Relaxed structures from a DFT study of these cases:
- the etch step (*Ge)(*GeH)(*Si)SiH + H2O2(g) → (*Ge)(*Si)SiH(OH) + *GeH(OH) (H2O2 breaking the Si-Ge dimer bond) on Si0.5Ge0.5(100)-(2×1), with one H on each dimer atom
- the etch step H2O2(g) → H2O (near the surface, with no covalent bond to it) + O (on the site's own Si and its neighbour Ge), with the surface's Si-Ge (the named bond) parted (the first reaction of H2O2 near the Si-Ge dimer bond of (*Ge)(*GeH)(*Si)SiH) on Si0.5Ge0.5(100)-(2×1), with one H on each dimer atom

They can include metastable forms and reference structures, such as a clean host or a free molecule. Learned potentials proposed many of the starting structures, and made any amorphous part.

A slab (Ge28H26O2Si28), relaxed in r2SCAN+rVV10 with the first 32 atoms held:
84
Lattice="11.0667 0 0 0 11.0667 0 0 0 27.5" pbc="T T F"
H 3.598 0.842 6.015
H 9.121 0.841 6.005
H 4.704 1.916 6.021
H 10.257 1.954 6.036
H 0.807 3.582 6.037
H 6.372 3.599 6.017
H 1.93 4.685 6.029
H 7.483 4.721 6.046
H 9.133 6.326 6.044
H 3.584 6.371 6
H 4.724 7.489 6.036
H 10.237 7.505 6.044
H 0.831 9.102 6.049
H 6.342 9.119 6.042
H 1.928 10.234 6.017
H 7.467 10.225 6.018
Ge 2.767 0 6.959
Ge 8.3 0 6.959
Si 0 2.767 6.959
Ge 5.533 2.767 6.959
Ge 2.767 5.533 6.959
Si 8.3 5.533 6.959
Si 0 8.3 6.959
Si 5.533 8.3 6.959
Si 1.383 1.383 8.343
Ge 6.917 1.383 8.343
Si 4.15 4.15 8.343
Ge 9.683 4.15 8.343
Si 1.383 6.917 8.343
Si 6.917 6.917 8.343
Ge 4.15 9.683 8.343
Ge 9.683 9.683 8.343
Si 2.726 2.807 9.675
Si 0.051 5.512 9.702
Ge 5.534 5.532 9.721
Ge 2.754 8.277 9.741
Si 8.258 8.304 9.688
Si 5.55 11.048 9.715
Ge 11.063 0.046 9.76
Ge 8.331 2.74 9.787
Ge 4.12 1.386 10.987
Ge 9.665 6.9 10.983
Si 1.369 4.127 11.134
Si 6.933 4.162 11.061
Si 1.394 9.701 11.053
Si 9.713 1.398 11.23
Ge 4.164 6.919 11.221
Ge 6.907 9.669 11.171
Ge 5.539 2.773 12.373
Si 8.282 5.543 12.353
Ge 11.052 8.325 12.36
Si 2.768 11.054 12.351
Si 0.035 2.766 12.576
Ge 2.73 5.492 12.615
Si 5.537 8.307 12.639
Ge 8.337 11.062 12.642
Si 1.451 1.281 13.812
Ge 9.631 4.236 13.847
Si 6.992 6.839 13.838
Si 4.082 9.778 13.834
Ge 6.829 1.439 13.95
Ge 1.286 6.988 13.924
Si 9.78 9.606 13.911
Ge 4.224 4.076 13.953
Si 4.994 0.45 15.121
Ge 3.253 2.168 15.131
Si 6.077 5.071 15.103
Si 10.525 6.048 15.129
Ge 8.8 7.779 15.118
Ge 2.267 8.876 15.119
Si 0.509 10.588 15.07
Ge 7.79 3.322 15.172
H 5.324 0.018 16.509
H 5.734 5.535 16.488
H 10.864 5.65 16.527
H 8.372 8.147 16.548
H 0.167 11.006 16.462
H 2.791 2.506 16.565
H 8.218 3 16.608
H 2.666 8.535 16.564
O 5.508 2.793 17.508
H 4.587 2.761 17.804
H 6.199 4.471 18.008
O 6.094 3.652 18.519

A slab (Ge28H26O2Si28), relaxed in r2SCAN+rVV10 with the first 32 atoms held:
84
Lattice="11.0667 0 0 0 11.0667 0 0 0 27.5" pbc="T T F"
H 3.598 0.842 6.015
H 9.121 0.841 6.005
H 4.704 1.916 6.021
H 10.257 1.954 6.036
H 0.807 3.582 6.037
H 6.372 3.599 6.017
H 1.93 4.685 6.029
H 7.483 4.721 6.046
H 9.133 6.326 6.044
H 3.584 6.371 6
H 4.724 7.489 6.036
H 10.237 7.505 6.044
H 0.831 9.102 6.049
H 6.342 9.119 6.042
H 1.928 10.234 6.017
H 7.467 10.225 6.018
Ge 2.767 0 6.959
Ge 8.3 0 6.959
Si 0 2.767 6.959
Ge 5.533 2.767 6.959
Ge 2.767 5.533 6.959
Si 8.3 5.533 6.959
Si 0 8.3 6.959
Si 5.533 8.3 6.959
Si 1.383 1.383 8.343
Ge 6.917 1.383 8.343
Si 4.15 4.15 8.343
Ge 9.683 4.15 8.343
Si 1.383 6.917 8.343
Si 6.917 6.917 8.343
Ge 4.15 9.683 8.343
Ge 9.683 9.683 8.343
Si 2.726 2.806 9.675
Si 0.051 5.512 9.703
Ge 5.533 5.532 9.721
Ge 2.754 8.277 9.741
Si 8.258 8.305 9.688
Si 5.55 11.048 9.715
Ge 11.063 0.046 9.76
Ge 8.331 2.741 9.786
Ge 4.121 1.386 10.988
Ge 9.665 6.9 10.983
Si 1.369 4.127 11.135
Si 6.933 4.162 11.061
Si 1.394 9.701 11.053
Si 9.712 1.398 11.23
Ge 4.163 6.919 11.22
Ge 6.907 9.669 11.17
Ge 5.542 2.772 12.373
Si 8.28 5.545 12.353
Ge 11.053 8.324 12.361
Si 2.767 11.055 12.35
Si 0.033 2.768 12.576
Ge 2.731 5.491 12.617
Si 5.537 8.306 12.637
Ge 8.338 11.063 12.642
Si 1.449 1.283 13.813
Ge 9.626 4.237 13.847
Si 6.988 6.837 13.838
Si 4.082 9.777 13.83
Ge 1.285 6.985 13.927
Si 9.78 9.606 13.91
Ge 6.832 1.44 13.954
Ge 4.234 4.081 13.952
Si 4.994 0.448 15.116
Ge 3.258 2.168 15.121
Si 6.072 5.082 15.122
Si 10.519 6.048 15.129
Ge 8.795 7.782 15.116
Ge 2.268 8.876 15.117
Si 0.511 10.588 15.068
Ge 7.782 3.331 15.172
H 5.315 0.016 16.505
H 5.724 5.523 16.503
H 10.847 5.647 16.53
H 8.37 8.154 16.545
H 0.174 11.002 16.462
H 2.815 2.506 16.565
H 8.229 3.003 16.604
H 2.667 8.54 16.564
O 5.547 2.788 17.565
H 4.636 2.52 17.755
O 6.285 1.843 18.383
H 6.719 2.454 18.993

A slab (Ge28H26O2Si28), relaxed in r2SCAN+rVV10 with the first 32 atoms held:
84
Lattice="11.0667 0 0 0 11.0667 0 0 0 27.5" pbc="T T F"
H 3.598 0.842 6.015
H 9.121 0.841 6.005
H 4.704 1.916 6.021
H 10.257 1.954 6.036
H 0.807 3.582 6.037
H 6.372 3.599 6.017
H 1.93 4.685 6.029
H 7.483 4.721 6.046
H 9.133 6.326 6.044
H 3.584 6.371 6
H 4.724 7.489 6.036
H 10.237 7.505 6.044
H 0.831 9.102 6.049
H 6.342 9.119 6.042
H 1.928 10.234 6.017
H 7.467 10.225 6.018
Ge 2.767 0 6.959
Ge 8.3 0 6.959
Si 0 2.767 6.959
Ge 5.533 2.767 6.959
Ge 2.767 5.533 6.959
Si 8.3 5.533 6.959
Si 0 8.3 6.959
Si 5.533 8.3 6.959
Si 1.383 1.383 8.343
Ge 6.917 1.383 8.343
Si 4.15 4.15 8.343
Ge 9.683 4.15 8.343
Si 1.383 6.917 8.343
Si 6.917 6.917 8.343
Ge 4.15 9.683 8.343
Ge 9.683 9.683 8.343
Si 2.726 2.806 9.675
Si 0.051 5.513 9.703
Ge 5.534 5.533 9.721
Ge 2.755 8.277 9.74
Si 8.258 8.304 9.688
Si 5.55 11.047 9.715
Ge 11.063 0.046 9.759
Ge 8.331 2.741 9.786
Ge 4.121 1.386 10.987
Ge 9.663 6.899 10.985
Si 1.37 4.128 11.135
Si 6.933 4.164 11.061
Si 1.395 9.7 11.051
Si 9.713 1.399 11.228
Ge 4.164 6.919 11.222
Ge 6.906 9.667 11.171
Si 2.768 11.055 12.35
Ge 5.535 2.779 12.372
Si 8.279 5.544 12.357
Ge 11.052 8.324 12.358
Si 0.034 2.766 12.575
Ge 2.734 5.49 12.618
Si 5.541 8.302 12.642
Ge 8.338 11.061 12.638
Si 1.455 1.285 13.81
Ge 9.629 4.235 13.848
Si 6.986 6.831 13.849
Si 4.077 9.77 13.832
Ge 6.834 1.447 13.941
Ge 1.284 6.985 13.922
Si 9.78 9.607 13.908
Ge 4.231 4.08 13.96
Si 4.983 0.462 15.092
Ge 3.243 2.182 15.139
Si 6.071 5.074 15.136
Si 10.523 6.048 15.128
Ge 8.799 7.782 15.116
Ge 2.26 8.876 15.119
Si 0.507 10.593 15.064
Ge 7.785 3.328 15.175
H 5.323 0.035 16.49
H 5.729 5.509 16.52
H 10.865 5.654 16.526
H 8.379 8.163 16.545
H 0.166 11.007 16.458
H 2.793 2.499 16.572
H 8.235 2.978 16.599
H 2.661 8.539 16.565
O 5.453 2.769 17.534
H 5.564 1.816 17.672
O 6.33 3.297 18.566
H 5.677 3.732 19.13

A slab (Ge28H26O2Si28), relaxed in r2SCAN+rVV10 with the first 32 atoms held:
84
Lattice="11.0667 0 0 0 11.0667 0 0 0 27.5" pbc="T T F"
H 3.598 0.842 6.015
H 9.121 0.841 6.005
H 4.704 1.916 6.021
H 10.257 1.954 6.036
H 0.807 3.582 6.037
H 6.372 3.599 6.017
H 1.93 4.685 6.029
H 7.483 4.721 6.046
H 9.133 6.326 6.044
H 3.584 6.371 6
H 4.724 7.489 6.036
H 10.237 7.505 6.044
H 0.831 9.102 6.049
H 6.342 9.119 6.042
H 1.928 10.234 6.017
H 7.467 10.225 6.018
Ge 2.767 0 6.959
Ge 8.3 0 6.959
Si 0 2.767 6.959
Ge 5.533 2.767 6.959
Ge 2.767 5.533 6.959
Si 8.3 5.533 6.959
Si 0 8.3 6.959
Si 5.533 8.3 6.959
Si 1.383 1.383 8.343
Ge 6.917 1.383 8.343
Si 4.15 4.15 8.343
Ge 9.683 4.15 8.343
Si 1.383 6.917 8.343
Si 6.917 6.917 8.343
Ge 4.15 9.683 8.343
Ge 9.683 9.683 8.343
Si 5.542 0 9.714
Si 2.744 2.799 9.673
Si 0.033 5.519 9.704
Ge 5.528 5.539 9.724
Ge 2.753 8.279 9.74
Si 8.266 8.282 9.687
Ge 11.065 0.045 9.758
Ge 8.334 2.739 9.787
Ge 4.147 1.414 11.032
Ge 9.639 6.872 11.034
Si 1.375 4.13 11.09
Si 6.934 4.164 11.057
Si 1.396 9.703 11.054
Ge 6.902 9.661 11.117
Si 9.716 1.396 11.229
Ge 4.155 6.923 11.227
Ge 5.57 2.832 12.437
Si 8.227 5.509 12.427
Ge 11.051 8.321 12.36
Si 2.772 11.064 12.355
Si 0.072 2.773 12.539
Ge 2.709 5.472 12.591
Si 5.548 8.336 12.608
Ge 8.33 11.018 12.591
Si 1.463 1.294 13.815
Ge 9.692 4.231 13.843
Si 4.08 9.776 13.828
Ge 6.833 1.375 13.921
Si 6.946 6.876 13.863
Ge 1.283 6.979 13.915
Si 9.776 9.603 13.903
Ge 4.207 4.122 13.981
Si 4.978 0.454 15.119
Ge 3.252 2.192 15.148
Si 10.525 6.062 15.149
Ge 8.789 7.789 15.125
Ge 2.26 8.874 15.105
Si 0.51 10.59 15.053
Ge 8.505 2.596 15.197
Si 5.406 5.76 15.276
H 4.376 6.789 15.597
H 9.516 1.571 15.758
H 5.335 0.039 16.508
H 10.87 5.665 16.544
H 0.183 10.984 16.455
H 2.817 2.501 16.589
H 8.39 8.169 16.558
H 2.649 8.547 16.555
O 7.884 3.426 16.699
H 6.693 4.564 16.722
O 5.984 5.248 16.707
H 7.865 2.829 17.453

A slab (Ge28H26O2Si28), relaxed in r2SCAN+rVV10 with the first 32 atoms held:
84
Lattice="11.0667 0 0 0 11.0667 0 0 0 25" pbc="T T F"
H 3.598 0.842 6.015
H 9.121 0.841 6.005
H 4.704 1.916 6.021
H 10.257 1.954 6.036
H 0.807 3.582 6.037
H 6.372 3.599 6.016
H 1.93 4.685 6.029
H 7.483 4.721 6.046
H 9.133 6.326 6.044
H 3.584 6.371 6
H 4.724 7.489 6.036
H 10.237 7.505 6.044
H 0.831 9.102 6.049
H 6.342 9.119 6.042
H 1.928 10.234 6.016
H 7.467 10.225 6.018
Ge 2.767 0 6.959
Ge 8.3 0 6.959
Si 0 2.767 6.959
Ge 5.533 2.767 6.959
Ge 2.767 5.533 6.959
Si 8.3 5.533 6.959
Si 0 8.3 6.959
Si 5.533 8.3 6.959
Si 1.383 1.383 8.343
Ge 6.917 1.383 8.343
Si 4.15 4.15 8.343
Ge 9.683 4.15 8.343
Si 1.383 6.917 8.343
Si 6.917 6.917 8.343
Ge 4.15 9.683 8.343
Ge 9.683 9.683 8.343
Si 2.726 2.807 9.675
Si 0.051 5.512 9.702
Ge 5.534 5.532 9.721
Ge 2.754 8.277 9.741
Si 8.258 8.304 9.688
Si 5.55 11.048 9.715
Ge 11.063 0.046 9.76
Ge 8.331 2.74 9.787
Ge 4.12 1.386 10.987
Ge 9.665 6.9 10.983
Si 1.369 4.127 11.134
Si 6.933 4.162 11.061
Si 1.394 9.701 11.053
Si 9.712 1.398 11.23
Ge 4.164 6.919 11.221
Ge 6.907 9.669 11.171
Ge 5.539 2.773 12.373
Si 8.282 5.543 12.353
Ge 11.052 8.325 12.36
Si 2.768 11.054 12.351
Si 0.035 2.766 12.576
Ge 2.73 5.492 12.615
Si 5.537 8.307 12.639
Ge 8.337 11.062 12.642
Si 1.451 1.281 13.812
Ge 9.631 4.236 13.847
Si 6.992 6.839 13.838
Si 4.082 9.778 13.834
Ge 6.829 1.439 13.95
Ge 1.286 6.988 13.924
Si 9.78 9.606 13.911
Ge 4.224 4.076 13.953
Si 4.994 0.45 15.121
Ge 3.253 2.168 15.131
Si 6.077 5.071 15.103
Si 10.525 6.048 15.129
Ge 8.8 7.779 15.118
Ge 2.267 8.876 15.119
Si 0.509 10.588 15.07
Ge 7.79 3.322 15.172
H 5.324 0.018 16.509
H 5.734 5.534 16.488
H 10.864 5.65 16.527
H 8.372 8.147 16.548
H 0.167 11.006 16.462
H 2.791 2.506 16.565
H 8.218 3 16.608
H 2.666 8.535 16.564
O 5.506 2.793 17.507
H 4.583 2.765 17.797
H 6.202 4.468 18.01
O 6.09 3.65 18.52

A slab (Ge28H26O2Si28), relaxed in r2SCAN+rVV10 with the first 32 atoms held:
84
Lattice="11.0667 0 0 0 11.0667 0 0 0 25" pbc="T T F"
H 3.598 0.842 6.015
H 9.121 0.841 6.005
H 4.704 1.916 6.021
H 10.257 1.954 6.036
H 0.807 3.582 6.037
H 6.372 3.599 6.016
H 1.93 4.685 6.029
H 7.483 4.721 6.046
H 9.133 6.326 6.044
H 3.584 6.371 6
H 4.724 7.489 6.036
H 10.237 7.505 6.044
H 0.831 9.102 6.049
H 6.342 9.119 6.042
H 1.928 10.234 6.016
H 7.467 10.225 6.018
Ge 2.767 0 6.959
Ge 8.3 0 6.959
Si 0 2.767 6.959
Ge 5.533 2.767 6.959
Ge 2.767 5.533 6.959
Si 8.3 5.533 6.959
Si 0 8.3 6.959
Si 5.533 8.3 6.959
Si 1.383 1.383 8.343
Ge 6.917 1.383 8.343
Si 4.15 4.15 8.343
Ge 9.683 4.15 8.343
Si 1.383 6.917 8.343
Si 6.917 6.917 8.343
Ge 4.15 9.683 8.343
Ge 9.683 9.683 8.343
Si 2.726 2.807 9.675
Si 0.051 5.513 9.703
Ge 5.534 5.532 9.721
Ge 2.754 8.277 9.741
Si 8.258 8.304 9.688
Si 5.55 11.047 9.715
Ge 11.063 0.046 9.759
Ge 8.332 2.741 9.786
Ge 4.121 1.386 10.988
Ge 9.665 6.899 10.985
Si 1.369 4.127 11.135
Si 6.934 4.163 11.06
Si 1.394 9.701 11.052
Si 9.712 1.398 11.229
Ge 4.164 6.919 11.22
Ge 6.907 9.668 11.171
Ge 5.542 2.773 12.37
Si 8.281 5.543 12.356
Ge 11.052 8.325 12.36
Si 2.768 11.054 12.351
Si 0.031 2.768 12.576
Ge 2.731 5.492 12.615
Si 5.538 8.305 12.639
Ge 8.338 11.062 12.641
Si 1.447 1.281 13.811
Si 6.989 6.836 13.841
Si 4.082 9.776 13.833
Ge 6.832 1.442 13.948
Ge 4.234 4.081 13.949
Ge 9.625 4.233 13.852
Ge 1.286 6.987 13.924
Si 9.78 9.605 13.911
Si 4.996 0.449 15.115
Ge 3.258 2.166 15.115
Si 6.073 5.079 15.123
Si 10.524 6.048 15.127
Ge 8.798 7.779 15.118
Ge 2.267 8.876 15.119
Si 0.509 10.588 15.07
Ge 7.78 3.326 15.18
H 5.321 0.033 16.507
H 5.718 5.519 16.503
H 10.867 5.652 16.526
H 8.375 8.149 16.548
H 0.168 11.005 16.462
H 2.815 2.504 16.561
H 8.217 2.989 16.611
H 2.666 8.539 16.566
H 4.513 2.848 17.562
O 5.473 2.969 17.637
O 5.819 1.852 18.499
H 6.092 2.331 19.293

A slab (Ge28H26O2Si28), relaxed in r2SCAN+rVV10 with the first 32 atoms held:
84
Lattice="11.0667 0 0 0 11.0667 0 0 0 25" pbc="T T F"
H 3.598 0.842 6.015
H 9.121 0.841 6.005
H 4.704 1.916 6.021
H 10.257 1.954 6.036
H 0.807 3.582 6.037
H 6.372 3.599 6.016
H 1.93 4.685 6.029
H 7.483 4.721 6.046
H 9.133 6.326 6.044
H 3.584 6.371 6
H 4.724 7.489 6.036
H 10.237 7.505 6.044
H 0.831 9.102 6.049
H 6.342 9.119 6.042
H 1.928 10.234 6.016
H 7.467 10.225 6.018
Ge 2.767 0 6.959
Ge 8.3 0 6.959
Si 0 2.767 6.959
Ge 5.533 2.767 6.959
Ge 2.767 5.533 6.959
Si 8.3 5.533 6.959
Si 0 8.3 6.959
Si 5.533 8.3 6.959
Si 1.383 1.383 8.343
Ge 6.917 1.383 8.343
Si 4.15 4.15 8.343
Ge 9.683 4.15 8.343
Si 1.383 6.917 8.343
Si 6.917 6.917 8.343
Ge 4.15 9.683 8.343
Ge 9.683 9.683 8.343
Si 2.722 2.803 9.674
Si 0.046 5.511 9.702
Ge 5.534 5.533 9.719
Ge 2.754 8.278 9.74
Si 8.262 8.306 9.687
Si 5.553 11.05 9.713
Ge 11.064 0.046 9.764
Ge 8.333 2.74 9.79
Ge 4.12 1.385 10.983
Ge 9.664 6.9 10.986
Si 1.354 4.115 11.132
Si 6.931 4.163 11.06
Si 1.395 9.699 11.056
Si 9.714 1.397 11.239
Ge 4.164 6.92 11.217
Ge 6.925 9.684 11.167
Si 2.777 11.05 12.349
Ge 5.534 2.774 12.365
Si 8.274 5.548 12.355
Ge 11.051 8.322 12.364
Si 0.025 2.757 12.605
Ge 2.716 5.479 12.586
Si 5.557 8.321 12.612
Ge 8.351 0.004 12.671
Si 1.473 1.259 13.837
Si 6.989 6.865 13.824
Si 4.112 9.773 13.812
Ge 4.202 4.08 13.922
Ge 9.598 4.252 13.879
Ge 1.286 6.957 13.902
Si 9.804 9.599 13.942
Ge 6.825 1.47 13.963
H 9.889 1.682 14.927
Si 4.997 0.453 15.112
Ge 3.265 2.178 15.142
Si 5.999 5.143 15.077
Si 10.53 6.048 15.144
Ge 8.8 7.777 15.129
Ge 2.336 8.806 15.077
Si 0.595 10.504 15.082
Ge 7.692 3.406 15.195
O 9.7 1.373 15.832
H 5.332 0.03 16.503
H 5.636 5.569 16.461
H 10.881 5.656 16.538
H 2.743 8.459 16.518
H 0.418 10.813 16.534
O 10.551 2.256 16.599
H 2.829 2.518 16.578
H 8.366 8.148 16.555
H 8.012 3.165 16.671
H 0.199 1.641 16.841

A slab (Ge28H26O2Si28), relaxed in r2SCAN+rVV10 with the first 32 atoms held:
84
Lattice="11.0667 0 0 0 11.0667 0 0 0 25" pbc="T T F"
H 3.598 0.842 6.015
H 9.121 0.841 6.005
H 4.704 1.916 6.021
H 10.257 1.954 6.036
H 0.807 3.582 6.037
H 6.372 3.599 6.016
H 1.93 4.685 6.029
H 7.483 4.721 6.046
H 9.133 6.326 6.044
H 3.584 6.371 6
H 4.724 7.489 6.036
H 10.237 7.505 6.044
H 0.831 9.102 6.049
H 6.342 9.119 6.042
H 1.928 10.234 6.016
H 7.467 10.225 6.018
Ge 2.767 0 6.959
Ge 8.3 0 6.959
Si 0 2.767 6.959
Ge 5.533 2.767 6.959
Ge 2.767 5.533 6.959
Si 8.3 5.533 6.959
Si 0 8.3 6.959
Si 5.533 8.3 6.959
Si 1.383 1.383 8.343
Ge 6.917 1.383 8.343
Si 4.15 4.15 8.343
Ge 9.683 4.15 8.343
Si 1.383 6.917 8.343
Si 6.917 6.917 8.343
Ge 4.15 9.683 8.343
Ge 9.683 9.683 8.343
Si 2.726 2.807 9.674
Si 0.052 5.512 9.702
Ge 5.534 5.532 9.721
Ge 2.754 8.277 9.741
Si 8.258 8.304 9.688
Si 5.55 11.048 9.715
Ge 11.063 0.046 9.76
Ge 8.331 2.741 9.786
Ge 4.12 1.386 10.987
Ge 9.666 6.9 10.983
Si 1.37 4.127 11.134
Si 6.933 4.162 11.061
Si 1.395 9.701 11.052
Si 9.712 1.398 11.229
Ge 4.165 6.92 11.22
Ge 6.907 9.668 11.17
Si 2.769 11.054 12.35
Ge 5.539 2.773 12.373
Si 8.283 5.544 12.352
Ge 11.053 8.324 12.36
Si 0.035 2.766 12.575
Ge 2.732 5.492 12.615
Si 5.539 8.307 12.639
Ge 8.338 11.062 12.641
Si 1.452 1.281 13.81
Ge 9.631 4.236 13.845
Si 6.993 6.839 13.838
Si 4.083 9.778 13.832
Ge 6.829 1.44 13.948
Ge 1.288 6.987 13.924
Si 9.781 9.606 13.911
Ge 4.227 4.077 13.954
Si 4.994 0.45 15.119
Ge 3.253 2.169 15.13
Si 6.08 5.072 15.106
Si 10.526 6.047 15.127
Ge 8.801 7.779 15.118
Ge 2.268 8.877 15.118
Si 0.51 10.59 15.069
Ge 7.792 3.321 15.168
H 5.325 0.014 16.505
H 5.743 5.534 16.493
H 10.864 5.649 16.525
H 8.373 8.147 16.548
H 0.17 11.007 16.462
H 2.789 2.505 16.564
H 8.222 2.996 16.604
H 2.668 8.538 16.564
O 5.487 2.8 17.499
H 4.579 2.759 17.832
H 6.208 4.455 18.03
O 6.119 3.619 18.515

A slab (Ge28H26O2Si28), relaxed in r2SCAN+rVV10 with the first 32 atoms held:
84
Lattice="11.0667 0 0 0 11.0667 0 0 0 27.5" pbc="T T F"
H 3.598 0.842 6.015
H 9.121 0.841 6.005
H 4.704 1.916 6.021
H 10.257 1.954 6.036
H 0.807 3.582 6.037
H 6.372 3.599 6.017
H 1.93 4.685 6.029
H 7.483 4.721 6.046
H 9.133 6.326 6.044
H 3.584 6.371 6
H 4.724 7.489 6.036
H 10.237 7.505 6.044
H 0.831 9.102 6.049
H 6.342 9.119 6.042
H 1.928 10.234 6.017
H 7.467 10.225 6.018
Ge 2.767 0 6.959
Ge 8.3 0 6.959
Si 0 2.767 6.959
Ge 5.533 2.767 6.959
Ge 2.767 5.533 6.959
Si 8.3 5.533 6.959
Si 0 8.3 6.959
Si 5.533 8.3 6.959
Si 1.383 1.383 8.343
Ge 6.917 1.383 8.343
Si 4.15 4.15 8.343
Ge 9.683 4.15 8.343
Si 1.383 6.917 8.343
Si 6.917 6.917 8.343
Ge 4.15 9.683 8.343
Ge 9.683 9.683 8.343
Si 5.542 -0.001 9.714
Si 2.745 2.799 9.673
Si 0.033 5.519 9.704
Ge 5.528 5.539 9.724
Ge 2.753 8.279 9.74
Si 8.266 8.282 9.687
Ge 11.065 0.045 9.758
Ge 8.334 2.739 9.787
Ge 4.148 1.414 11.032
Ge 9.638 6.872 11.034
Si 1.375 4.13 11.089
Si 6.934 4.164 11.057
Si 1.396 9.703 11.054
Ge 6.902 9.661 11.118
Si 9.716 1.396 11.229
Ge 4.155 6.923 11.227
Ge 5.57 2.832 12.437
Si 8.227 5.508 12.427
Ge 11.051 8.321 12.36
Si 2.772 11.063 12.355
Si 0.073 2.773 12.538
Ge 2.708 5.472 12.59
Si 5.548 8.335 12.609
Ge 8.329 11.019 12.593
Si 1.463 1.294 13.815
Ge 9.693 4.23 13.841
Si 4.081 9.777 13.829
Ge 6.833 1.376 13.923
Si 6.946 6.875 13.864
Ge 1.284 6.979 13.915
Si 9.776 9.603 13.903
Ge 4.206 4.123 13.979
Si 4.977 0.455 15.12
Ge 3.251 2.193 15.148
Si 10.526 6.06 15.147
Ge 8.79 7.788 15.125
Ge 2.26 8.875 15.105
Si 0.51 10.59 15.052
Ge 8.506 2.599 15.199
Si 5.402 5.76 15.275
H 4.372 6.791 15.591
H 9.514 1.577 15.766
H 5.333 0.04 16.509
H 10.871 5.662 16.542
H 0.182 10.985 16.454
H 2.815 2.503 16.588
H 8.392 8.167 16.559
H 2.649 8.547 16.555
O 7.883 3.437 16.696
H 6.688 4.569 16.724
O 5.974 5.249 16.708
H 7.913 2.861 17.466

A slab (Ge28H26O2Si28), relaxed in r2SCAN+rVV10 with the first 32 atoms held:
84
Lattice="11.0667 0 0 0 11.0667 0 0 0 27.5" pbc="T T F"
H 3.598 0.842 6.015
H 9.121 0.841 6.005
H 4.704 1.916 6.021
H 10.257 1.954 6.036
H 0.807 3.582 6.037
H 6.372 3.599 6.017
H 1.93 4.685 6.029
H 7.483 4.721 6.046
H 9.133 6.326 6.044
H 3.584 6.371 6
H 4.724 7.489 6.036
H 10.237 7.505 6.044
H 0.831 9.102 6.049
H 6.342 9.119 6.042
H 1.928 10.234 6.017
H 7.467 10.225 6.018
Ge 2.767 0 6.959
Ge 8.3 0 6.959
Si 0 2.767 6.959
Ge 5.533 2.767 6.959
Ge 2.767 5.533 6.959
Si 8.3 5.533 6.959
Si 0 8.3 6.959
Si 5.533 8.3 6.959
Si 1.383 1.383 8.343
Ge 6.917 1.383 8.343
Si 4.15 4.15 8.343
Ge 9.683 4.15 8.343
Si 1.383 6.917 8.343
Si 6.917 6.917 8.343
Ge 4.15 9.683 8.343
Ge 9.683 9.683 8.343
Si 2.746 2.799 9.673
Si 0.032 5.519 9.703
Ge 5.529 5.538 9.723
Ge 2.751 8.281 9.74
Si 8.266 8.282 9.688
Si 5.543 11.065 9.713
Ge 11.063 0.047 9.759
Ge 8.335 2.738 9.789
Ge 4.149 1.412 11.032
Ge 9.638 6.872 11.035
Si 1.369 4.125 11.087
Si 6.934 4.165 11.057
Si 1.395 9.705 11.054
Ge 6.908 9.666 11.12
Si 9.715 1.396 11.233
Ge 4.155 6.924 11.222
Ge 5.586 2.817 12.436
Si 8.238 5.497 12.428
Ge 11.048 8.324 12.36
Si 2.771 11.065 12.355
Si 0.065 2.779 12.544
Ge 2.696 5.479 12.579
Si 5.544 8.342 12.603
Ge 8.323 11.029 12.602
Si 1.457 1.294 13.814
Si 6.966 6.891 13.847
Si 4.081 9.782 13.829
Ge 4.188 4.105 13.947
Ge 9.676 4.21 13.863
Ge 1.279 6.981 13.915
Si 9.775 9.608 13.903
Ge 6.853 1.395 13.952
Si 4.989 0.455 15.12
Ge 3.253 2.182 15.146
Si 10.526 6.05 15.143
Ge 8.801 7.789 15.132
Ge 2.261 8.875 15.101
Si 0.511 10.589 15.057
Si 5.391 5.766 15.183
Ge 8.517 2.589 15.282
H 4.362 6.777 15.577
H 9.563 1.538 15.694
H 5.321 0.037 16.513
H 10.875 5.669 16.541
H 2.653 8.543 16.55
H 0.19 10.979 16.46
H 2.824 2.518 16.585
O 6.098 5.212 16.592
H 8.386 8.167 16.561
H 7.374 3.967 16.75
O 8 3.231 16.854
H 5.5 5.024 17.321
